Relaxed surfaces of Nb3Mo (P4/mmm)

Miller indices refer to the conventional cell with roughly a = 3.2 Å, c = 6.5 Å. A slab's termination, or an adsorbate's site, needn't be the most stable one. Unless it was free, the lattice is the bulk crystal's, which may come from another functional.

A (110) slab (4 Mo and 12 Nb atoms), relaxed in r2SCAN:
16
Lattice="4.5889 0 0 0 6.5784 0 0 0 21.6634" pbc="T T F"
Nb 0 0 7.443
Nb 2.294 1.723 7.465
Mo 0 3.289 7.516
Nb 2.294 4.856 7.465
Nb 2.294 0 9.645
Nb 0 1.683 9.673
Mo 2.294 3.289 9.666
Nb 0 4.895 9.673
Nb 0 0 12.018
Nb 2.294 1.683 11.991
Mo 0 3.289 11.997
Nb 2.294 4.895 11.991
Mo 2.294 3.289 14.147
Nb 2.294 0 14.22
Nb 0 1.723 14.199
Nb 0 4.856 14.199

A (110) slab with O added as an adsorbate (8 Mo, 24 Nb and 1 O atoms), relaxed in r2SCAN with the first 16 atoms held:
33
Lattice="4.5889 6.5784 0 -4.5889 6.5784 0 0 0 21.6634" pbc="T T F"
Nb 0 0 6.193
Nb -2.294 4.856 6.215
Nb 2.294 4.856 6.215
Nb 0 6.578 6.193
Nb -2.294 8.301 6.215
Nb 2.294 8.301 6.215
Mo 0 3.289 6.266
Mo 0 9.868 6.266
Nb 0 1.683 8.423
Mo -2.294 3.289 8.416
Mo 2.294 3.289 8.416
Nb 0 4.895 8.423
Nb -2.294 6.578 8.395
Nb 2.294 6.578 8.395
Nb 0 8.262 8.423
Nb 0 11.474 8.423
Mo -0.005 3.292 10.733
Nb 2.286 4.886 10.744
Nb 2.286 8.271 10.744
Mo -0.005 9.865 10.733
Nb -2.303 4.891 10.759
Nb -4.582 6.578 10.779
Nb -0.005 6.578 10.753
Nb -2.303 8.266 10.759
Nb -0.048 1.843 12.943
Mo -2.311 3.315 12.893
Nb 2.399 6.578 12.924
Mo -2.311 9.842 12.893
Nb -0.048 11.314 12.943
Nb -0.001 4.981 13.004
Nb -0.001 8.176 13.004
Nb -2.499 6.578 13.064
O -0.745 6.578 14.083

A (110) slab with O added as an adsorbate (8 Mo, 24 Nb and 1 O atoms), relaxed in r2SCAN with the first 16 atoms held:
33
Lattice="4.5889 6.5784 0 -4.5889 6.5784 0 0 0 21.6634" pbc="T T F"
Nb 0 0 6.193
Nb -2.294 4.856 6.215
Nb 2.294 4.856 6.215
Nb 0 6.578 6.193
Nb -2.294 8.301 6.215
Nb 2.294 8.301 6.215
Mo 0 3.289 6.266
Mo 0 9.868 6.266
Nb 0 1.683 8.423
Mo -2.294 3.289 8.416
Mo 2.294 3.289 8.416
Nb 0 4.895 8.423
Nb -2.294 6.578 8.395
Nb 2.294 6.578 8.395
Nb 0 8.262 8.423
Nb 0 11.474 8.423
Mo 0 3.257 10.723
Nb 0 6.579 10.733
Mo 0 9.902 10.723
Nb 0 0.001 10.797
Nb -2.288 4.894 10.755
Nb 2.288 4.894 10.755
Nb -2.288 8.265 10.755
Nb 2.288 8.265 10.755
Mo -2.295 3.292 12.882
Mo 2.295 3.292 12.882
Nb 0 1.716 12.951
Nb 0 4.876 12.982
Nb -2.279 6.581 13.022
Nb 2.279 6.581 13.022
Nb 0 8.285 12.981
Nb 0 11.446 12.951
O 0 6.581 14.083

A (110) slab (8 Mo and 24 Nb atoms), relaxed in HSE06+D4 with the first 16 atoms held:
32
Lattice="4.5889 6.5784 0 -4.5889 6.5784 0 0 0 21.6634" pbc="T T F"
Nb 0 0 6.193
Nb -2.294 4.856 6.215
Nb 2.294 4.856 6.215
Nb 0 6.578 6.193
Nb -2.294 8.301 6.215
Nb 2.294 8.301 6.215
Mo 0 3.289 6.266
Mo 0 9.868 6.266
Nb 0 1.683 8.423
Mo -2.294 3.289 8.416
Mo 2.294 3.289 8.416
Nb 0 4.895 8.423
Nb -2.294 6.578 8.395
Nb 2.294 6.578 8.395
Nb 0 8.262 8.423
Nb 0 11.474 8.423
Nb 0 0 10.736
Mo 0 3.289 10.711
Nb -2.294 4.889 10.696
Nb 2.294 4.889 10.696
Nb 0 6.578 10.736
Nb -2.294 8.268 10.696
Nb 2.294 8.268 10.696
Mo 0 9.868 10.711
Mo -2.294 3.289 12.819
Mo 2.294 3.289 12.819
Nb -2.294 6.578 12.848
Nb 2.294 6.578 12.848
Nb 0 1.752 12.871
Nb 0 4.827 12.871
Nb 0 8.33 12.871
Nb 0 11.405 12.871

A (110) slab with O added as an adsorbate (8 Mo, 24 Nb and 1 O atoms), relaxed in HSE06+D4 with the first 16 atoms held:
33
Lattice="4.5889 6.5784 0 -4.5889 6.5784 0 0 0 21.6634" pbc="T T F"
Nb 0 0 6.193
Nb -2.294 4.856 6.215
Nb 2.294 4.856 6.215
Nb 0 6.578 6.193
Nb -2.294 8.301 6.215
Nb 2.294 8.301 6.215
Mo 0 3.289 6.266
Mo 0 9.868 6.266
Nb 0 1.683 8.423
Mo -2.294 3.289 8.416
Mo 2.294 3.289 8.416
Nb 0 4.895 8.423
Nb -2.294 6.578 8.395
Nb 2.294 6.578 8.395
Nb 0 8.262 8.423
Nb 0 11.474 8.423
Mo -0.003 3.291 10.697
Nb -2.299 4.88 10.716
Nb 2.29 4.875 10.705
Nb 0 6.578 10.706
Nb -2.299 8.277 10.716
Nb 2.29 8.282 10.705
Mo -0.003 9.866 10.697
Nb -4.568 6.578 10.752
Mo 2.279 3.27 12.838
Nb 2.407 6.578 12.795
Mo 2.279 9.886 12.838
Nb -0.032 1.867 12.865
Nb -0.009 4.978 12.922
Nb -0.009 8.179 12.922
Nb -0.032 11.29 12.865
Nb -2.482 6.578 12.968
O -0.746 6.578 13.978
